Relaxed surfaces of BFe2 (I4/mcm)

Miller indices refer to the conventional cell with roughly a = 5.1 Å, c = 4.2 Å. A slab's termination, or an adsorbate's site, needn't be the most stable one. Unless it was free, the lattice is the bulk crystal's, which may come from another functional.

A (101) slab (6 B and 12 Fe atoms, net moment 29.5 μB), relaxed in r2SCAN:
18
Lattice="4.1763 0 0 -1.075 4.0356 0 0 0 22.8191" pbc="T T F"
Fe 0.532 1.659 7.124
Fe 2.635 0.071 7.545
B -0.464 3.567 7.486
Fe 2.592 2.227 8.655
B 0.503 2.84 8.927
Fe 0.551 0.683 9.275
Fe 2.667 0.062 10.313
B 1.657 1.945 10.648
Fe -0.453 2.509 10.847
Fe 0.577 0.605 11.972
B 2.643 1.169 12.171
Fe 1.633 3.052 12.507
Fe -0.427 2.431 13.544
B 3.798 0.274 13.892
Fe 1.708 0.887 14.164
Fe 1.665 3.043 15.274
B -0.487 3.583 15.333
Fe 3.768 1.455 15.695

A (101) slab with C added as an adsorbate (18 B, 1 C and 36 Fe atoms, net moment 87.6 μB), relaxed in r2SCAN with the first 27 atoms held:
55
Lattice="-5.2513 4.0356 0 -2.0262 -8.0712 0 0 0 22.8191" pbc="T T F"
Fe -6.746 -2.376 5.874
Fe -2.569 -2.376 5.874
Fe -3.645 1.659 5.874
B -2.491 -4.504 6.236
B -3.566 -0.469 6.236
B -4.641 3.567 6.236
Fe -4.642 -3.964 6.295
Fe -5.717 0.071 6.295
Fe -1.541 0.071 6.295
Fe -3.61 -5.844 7.405
Fe -4.685 -1.808 7.405
Fe -0.509 -1.808 7.405
B -5.7 -5.231 7.677
B -1.524 -5.231 7.677
B -2.599 -1.195 7.677
Fe -6.727 -3.353 8.025
Fe -2.551 -3.353 8.025
Fe -3.626 0.683 8.025
Fe -4.61 -3.973 9.063
Fe -5.685 0.062 9.063
Fe -1.509 0.062 9.063
B -4.545 -6.126 9.398
B -5.62 -2.091 9.398
B -1.444 -2.091 9.398
Fe -2.479 -5.562 9.597
Fe -3.554 -1.527 9.597
Fe -4.629 2.509 9.597
Fe -6.714 -3.433 10.671
Fe -2.508 -3.421 10.734
Fe -3.595 0.598 10.735
B -4.626 -2.861 10.882
B -1.518 1.149 10.958
B -5.688 1.176 10.951
Fe -4.563 -5.033 11.244
Fe -5.632 -0.973 11.258
Fe -1.473 -1.003 11.259
Fe -2.46 -5.616 12.303
Fe -3.518 -1.62 12.315
Fe -4.609 2.471 12.362
B -3.457 -3.756 12.628
B -0.44 0.321 12.576
Fe -5.611 -3.183 12.737
B -4.566 0.248 12.683
Fe -2.49 0.886 12.946
Fe -1.373 -3.166 12.961
Fe -4.531 -4.961 14.046
Fe -1.382 -0.96 14.042
B -2.487 -4.469 14.104
Fe -5.601 -1.117 14.063
B -3.565 -0.515 14.109
B -6.578 -4.421 14.438
Fe -2.423 -6.602 14.455
Fe -3.652 -2.651 14.489
Fe -4.546 1.44 14.465
C -5.643 -3.195 14.729

A (101) slab (18 B and 36 Fe atoms, net moment 88.5 μB), relaxed in r2SCAN with the first 27 atoms held:
54
Lattice="-5.2513 4.0356 0 -2.0262 -8.0712 0 0 0 22.8191" pbc="T T F"
Fe -6.746 -2.376 5.874
Fe -2.569 -2.376 5.874
Fe -3.645 1.659 5.874
B -2.491 -4.504 6.236
B -3.566 -0.469 6.236
B -4.641 3.567 6.236
Fe -4.642 -3.964 6.295
Fe -5.717 0.071 6.295
Fe -1.541 0.071 6.295
Fe -3.61 -5.844 7.405
Fe -4.685 -1.808 7.405
Fe -0.509 -1.808 7.405
B -5.7 -5.231 7.677
B -1.524 -5.231 7.677
B -2.599 -1.195 7.677
Fe -6.727 -3.353 8.025
Fe -2.551 -3.353 8.025
Fe -3.626 0.683 8.025
Fe -4.61 -3.973 9.063
Fe -5.685 0.062 9.063
Fe -1.509 0.062 9.063
B -4.545 -6.126 9.398
B -5.62 -2.091 9.398
B -1.444 -2.091 9.398
Fe -2.479 -5.562 9.597
Fe -3.554 -1.527 9.597
Fe -4.629 2.509 9.597
Fe -6.702 -3.43 10.723
Fe -2.525 -3.43 10.723
Fe -3.6 0.605 10.723
B -4.636 -2.865 10.92
B -5.711 1.17 10.92
B -1.534 1.17 10.92
Fe -4.57 -5.019 11.257
Fe -5.645 -0.983 11.257
Fe -1.469 -0.984 11.257
Fe -2.452 -5.643 12.294
Fe -3.526 -1.608 12.296
Fe -4.602 2.428 12.294
B -3.479 -3.766 12.643
B -4.555 0.27 12.642
B -0.378 0.271 12.64
Fe -5.569 -3.152 12.915
Fe -1.393 -3.151 12.915
Fe -2.468 0.885 12.914
Fe -4.538 -5.03 14.025
Fe -5.613 -0.994 14.026
Fe -1.437 -0.993 14.024
B -2.51 -4.491 14.083
B -3.585 -0.458 14.081
B -4.661 3.582 14.081
Fe -2.432 -6.621 14.445
Fe -3.511 -2.587 14.447
Fe -4.586 1.45 14.445

A (101) slab with O added as an adsorbate (18 B, 36 Fe and 1 O atoms, net moment 88.3 μB), relaxed in r2SCAN with the first 27 atoms held:
55
Lattice="-5.2513 4.0356 0 -2.0262 -8.0712 0 0 0 22.8191" pbc="T T F"
Fe -6.746 -2.376 5.874
Fe -2.569 -2.376 5.874
Fe -3.645 1.659 5.874
B -2.491 -4.504 6.236
B -3.566 -0.469 6.236
B -4.641 3.567 6.236
Fe -4.642 -3.964 6.295
Fe -5.717 0.071 6.295
Fe -1.541 0.071 6.295
Fe -3.61 -5.844 7.405
Fe -4.685 -1.808 7.405
Fe -0.509 -1.808 7.405
B -5.7 -5.231 7.677
B -1.524 -5.231 7.677
B -2.599 -1.195 7.677
Fe -6.727 -3.353 8.025
Fe -2.551 -3.353 8.025
Fe -3.626 0.683 8.025
Fe -4.61 -3.973 9.063
Fe -5.685 0.062 9.063
Fe -1.509 0.062 9.063
B -4.545 -6.126 9.398
B -5.62 -2.091 9.398
B -1.444 -2.091 9.398
Fe -2.479 -5.562 9.597
Fe -3.554 -1.527 9.597
Fe -4.629 2.509 9.597
Fe -6.706 -3.429 10.723
Fe -2.513 -3.43 10.718
Fe -3.595 0.606 10.731
B -4.623 -2.87 10.914
B -5.71 1.168 10.921
B -1.527 1.17 10.928
Fe -4.572 -5.028 11.242
Fe -5.65 -0.989 11.264
Fe -1.467 -0.982 11.26
Fe -2.456 -5.632 12.331
Fe -3.532 -1.594 12.294
Fe -4.615 2.421 12.289
B -3.519 -3.739 12.591
B -4.569 0.259 12.656
B -0.393 0.288 12.672
Fe -1.4 -3.158 12.927
Fe -5.588 -3.148 12.867
Fe -2.467 0.893 12.918
Fe -4.554 -5.039 13.984
B -2.599 -4.431 14.026
Fe -1.441 -0.991 14.032
B -3.567 -0.447 14.065
B -4.648 3.547 14.057
Fe -5.567 -1.009 14.157
Fe -3.524 -2.586 14.441
Fe -4.575 1.457 14.455
Fe -2.376 -6.632 14.559
O -6.314 -1.843 15.571
